Relaxed structures: Ba4SrTe5

In Ba4SrTe5, every Ba atom was replaced by Ca, Pb or Ra. Each began in the structure of Ba4SrTe5, and the atoms and the lattice relaxed within its symmetry.

Ba4SrTe5 (R-3m), relaxed in r2SCAN (VASP):
{"group": "R-3m", "cell": {"a": 4.943, "c": 60.588}, "sites": [["Ba", "6c", 0, 0, 0.2006], ["Ba", "6c", 0, 0, 0.3981], ["Sr", "3a", 0, 0, 0], ["Te", "3b", 0, 0, 0.5], ["Te", "6c", 0, 0, 0.0987], ["Te", "6c", 0, 0, 0.3026]]}

Ba4SrTe5 (R-3m), relaxed in PBEsol (VASP):
{"group": "R-3m", "cell": {"a": 4.863, "c": 59.577}, "sites": [["Ba", "6c", 0, 0, 0.2006], ["Ba", "6c", 0, 0, 0.3981], ["Sr", "3a", 0, 0, 0], ["Te", "3b", 0, 0, 0.5], ["Te", "6c", 0, 0, 0.0987], ["Te", "6c", 0, 0, 0.3025]]}

Ca4SrTe5 (R-3m), relaxed in PBEsol (VASP):
{"group": "R-3m", "cell": {"a": 4.5, "c": 55.106}, "sites": [["Ca", "6c", 0, 0, 0.1994], ["Ca", "6c", 0, 0, 0.4019], ["Sr", "3a", 0, 0, 0], ["Te", "3b", 0, 0, 0.5], ["Te", "6c", 0, 0, 0.1013], ["Te", "6c", 0, 0, 0.2973]]}

Pb4SrTe5 (R-3m), relaxed in PBEsol (VASP):
{"group": "R-3m", "cell": {"a": 4.581, "c": 56.255}, "sites": [["Pb", "6c", 0, 0, 0.1995], ["Pb", "6c", 0, 0, 0.4013], ["Sr", "3a", 0, 0, 0], ["Te", "3b", 0, 0, 0.5], ["Te", "6c", 0, 0, 0.101], ["Te", "6c", 0, 0, 0.2985]]}

Ra4SrTe5 (R-3m), relaxed in PBEsol (VASP):
{"group": "R-3m", "cell": {"a": 4.974, "c": 61.054}, "sites": [["Ra", "6c", 0, 0, 0.201], ["Ra", "6c", 0, 0, 0.397], ["Sr", "3a", 0, 0, 0], ["Te", "3b", 0, 0, 0.5], ["Te", "6c", 0, 0, 0.098], ["Te", "6c", 0, 0, 0.3041]]}

Ra4SrTe5 (R-3m), held on the lattice of Ba4SrTe5, relaxed in r2SCAN (VASP):
{"group": "R-3m", "cell": {"a": 4.943, "c": 60.587}, "sites": [["Ra", "6c", 0, 0, 0.2011], ["Ra", "6c", 0, 0, 0.3968], ["Sr", "3a", 0, 0, 0], ["Te", "3b", 0, 0, 0.5], ["Te", "6c", 0, 0, 0.0979], ["Te", "6c", 0, 0, 0.3042]]}

Ra4SrTe5 (R-3m), held on the lattice of Ba4SrTe5, relaxed in PBEsol (VASP):
{"group": "R-3m", "cell": {"a": 4.863, "c": 59.577}, "sites": [["Ra", "6c", 0, 0, 0.2011], ["Ra", "6c", 0, 0, 0.3968], ["Sr", "3a", 0, 0, 0], ["Te", "3b", 0, 0, 0.5], ["Te", "6c", 0, 0, 0.0978], ["Te", "6c", 0, 0, 0.3043]]}
